Relaxed surfaces of Hf2MnSi2 (P4/mbm)

Miller indices refer to the conventional cell with roughly a = 6.7 Å, c = 3.6 Å. A slab's termination, or an adsorbate's site, needn't be the most stable one. Unless it was free, the lattice is the bulk crystal's, which may come from another functional.

A (001) slab (12 Hf, 6 Mn and 12 Si atoms, net moment 14.9 μB), relaxed in r2SCAN with the first 10 atoms held:
30
Lattice="6.4909 0 0 0 6.4909 0 0 0 24.698" pbc="T T F"
Mn 0 0 11.379
Si 4.086 0.84 11.379
Si 0.84 2.405 11.379
Mn 3.245 3.245 11.379
Si 5.651 4.086 11.379
Si 2.405 5.651 11.379
Hf 2.115 1.13 13.319
Hf 5.361 2.115 13.319
Hf 1.13 4.376 13.319
Hf 4.376 5.361 13.319
Si 4.081 0.836 7.432
Si 0.836 2.41 7.432
Si 5.655 4.081 7.432
Si 2.41 5.655 7.432
Mn 0 0 7.579
Mn 3.245 3.245 7.579
Hf 2.116 1.129 9.454
Hf 5.362 2.116 9.454
Hf 1.129 4.375 9.454
Hf 4.375 5.362 9.454
Si 4.087 0.842 15.237
Si 0.842 2.404 15.237
Si 5.649 4.087 15.237
Si 2.404 5.649 15.237
Mn 0 0 15.328
Mn 3.245 3.245 15.328
Hf 2.138 1.107 17.1
Hf 5.384 2.138 17.1
Hf 1.107 4.353 17.1
Hf 4.353 5.384 17.1

A (111) slab (32 Hf, 16 Mn and 32 Si atoms, net moment 43.2 μB), relaxed in r2SCAN:
80
Lattice="7.5618 0 0 3.5817 14.5904 0 0 0 26.851" pbc="T T F"
Si 3.406 1.737 7.523
Si 5.592 14.508 7.51
Hf 0.785 2.307 8.084
Si 6.207 3.994 8.135
Hf 6.282 9.609 8.145
Si 4.152 11.187 8.12
Mn 5.521 1.609 8.982
Hf 3.6 3.884 9.022
Mn 6.282 12.475 8.968
Hf 3.587 13.732 9.006
Mn 8.257 5.179 9.118
Hf 5.58 6.446 9.084
Mn 3.548 8.912 9.136
Hf 9.191 11.148 9.064
Si 2.83 6.509 9.474
Si 8.435 13.769 9.497
Hf 8.282 8.124 10.013
Hf 2.733 0.786 10.074
Si 7.611 1.34 10.486
Si 1.511 3.213 10.516
Si 5.652 8.642 10.534
Si 7.072 10.541 10.498
Hf 6.362 3.793 10.922
Hf 4.394 11.098 10.902
Si 4.254 5.403 11.211
Si 9.845 12.705 11.205
Hf 5.525 0.655 11.925
Mn 3.594 3.042 11.931
Hf 1.61 5.434 11.942
Mn 6.362 6.67 11.934
Hf 3.544 7.948 11.945
Mn 9.165 10.332 11.924
Hf 7.197 12.734 11.92
Mn 4.384 13.983 11.933
Si 2.856 0.709 12.676
Si 8.43 7.999 12.654
Hf 0.759 2.294 13.001
Hf 6.351 9.608 12.997
Si 5.636 2.84 13.43
Si 7.083 4.739 13.43
Si 3.662 10.156 13.421
Si 5.11 12.055 13.421
Hf 9.986 12.601 13.85
Hf 4.395 5.287 13.854
Si 2.315 6.896 14.197
Si 7.89 14.185 14.175
Mn 6.361 0.912 14.918
Hf 3.549 2.161 14.931
Mn 1.581 4.563 14.927
Hf 7.201 6.947 14.906
Mn 4.383 8.225 14.917
Hf 9.135 9.461 14.909
Mn 7.151 11.852 14.92
Hf 5.22 14.24 14.926
Si 0.9 2.19 15.646
Si 6.491 9.492 15.64
Hf 6.351 3.797 15.949
Hf 4.383 11.102 15.929
Si 5.093 6.253 16.317
Si 9.234 11.681 16.335
Si 3.673 4.353 16.353
Si 10.696 13.554 16.365
Hf 2.463 6.77 16.838
Hf 8.012 14.109 16.777
Si 2.31 1.126 17.354
Si 7.915 8.385 17.377
Mn 7.197 5.983 17.715
Mn 2.489 9.715 17.733
Hf 7.158 1.162 17.845
Hf 1.554 3.747 17.787
Hf 5.165 8.448 17.767
Hf 7.145 11.01 17.829
Mn 4.463 2.42 17.883
Mn 5.224 13.286 17.869
Si 6.593 3.708 18.731
Hf 4.463 5.285 18.706
Si 4.538 10.901 18.716
Hf 9.96 12.587 18.767
Si 5.153 0.386 19.341
Si 7.34 13.157 19.328
